Relaxed point defects in KNbO3 (R3m)

Each is one defect in a periodic cell, named by the atoms that it adds and removes. Nearby atoms may have rearranged, and its site needn't be the most stable one. Unless it was free, the lattice is the bulk crystal's, which may come from another functional.

One interstitial K atom (K13Nb12O36, charge +1), loosely relaxed in r2SCAN:
61
Lattice="-5.6803 6.559 -4.6568 2.8401 8.1988 4.6568 5.6803 6.559 -4.6568" pbc="T T T"
O -2.76 9.854 -6.984
O -1.378 12.275 -6.998
O 1.45 12.293 -7.018
O 0.018 14.743 -7.042
Nb -0.081 13.166 -5.884
Nb 2.743 8.231 -5.78
O 1.487 13.963 -4.754
O -4.223 8.967 -4.69
O -1.385 9.016 -4.693
O 4.293 8.999 -4.678
O 1.464 9.089 -4.656
K -2.769 11.433 -4.742
O 0.053 11.498 -4.663
K 2.833 11.521 -4.67
O -1.33 13.96 -4.687
O 2.904 16.395 -4.687
K -0.109 6.602 -4.635
O 2.855 6.683 -4.558
Nb 5.592 9.836 -3.562
Nb -0.088 9.902 -3.559
Nb 2.707 14.81 -3.57
Nb 2.755 4.857 -3.419
O -1.408 5.777 -2.379
K -2.86 8.189 -2.372
O -0.001 8.182 -2.381
K 2.833 8.222 -2.368
O -4.116 10.517 -2.358
O 4.364 10.774 -2.375
O -2.627 13.099 -2.355
K -0.026 13.129 -2.361
O 2.638 13.1 -2.356
O 1.416 15.59 -2.411
K 2.803 18.053 -2.351
O -2.756 3.311 -2.317
O 1.456 5.747 -2.329
O -1.349 10.641 -2.331
O 1.446 10.578 -2.314
O 4.194 15.754 -2.319
K 4.841 13.56 -1.678
Nb -0.08 6.615 -1.283
Nb -2.87 11.492 -1.187
Nb 2.677 11.474 -1.193
Nb -0.085 16.335 -1.14
O 0.045 4.767 -0.199
O 1.589 7.458 -0.193
K 5.66 9.885 -0.061
O 7.055 12.326 -0.15
O 0.039 14.732 -0.059
K -0.032 9.806 0.004
O 2.918 9.85 -0.029
O 1.397 12.247 -0.013
O -1.414 12.265 0.025
K 8.465 14.73 -0.042
O -1.288 7.314 0.099
O 4.18 12.255 0.162
Nb 2.818 8.276 1.105
Nb -0.096 13.072 1.188
K 0.827 6.106 1.565
O 1.401 8.905 2.27
O 4.287 9.063 2.277
K 2.799 11.451 2.307
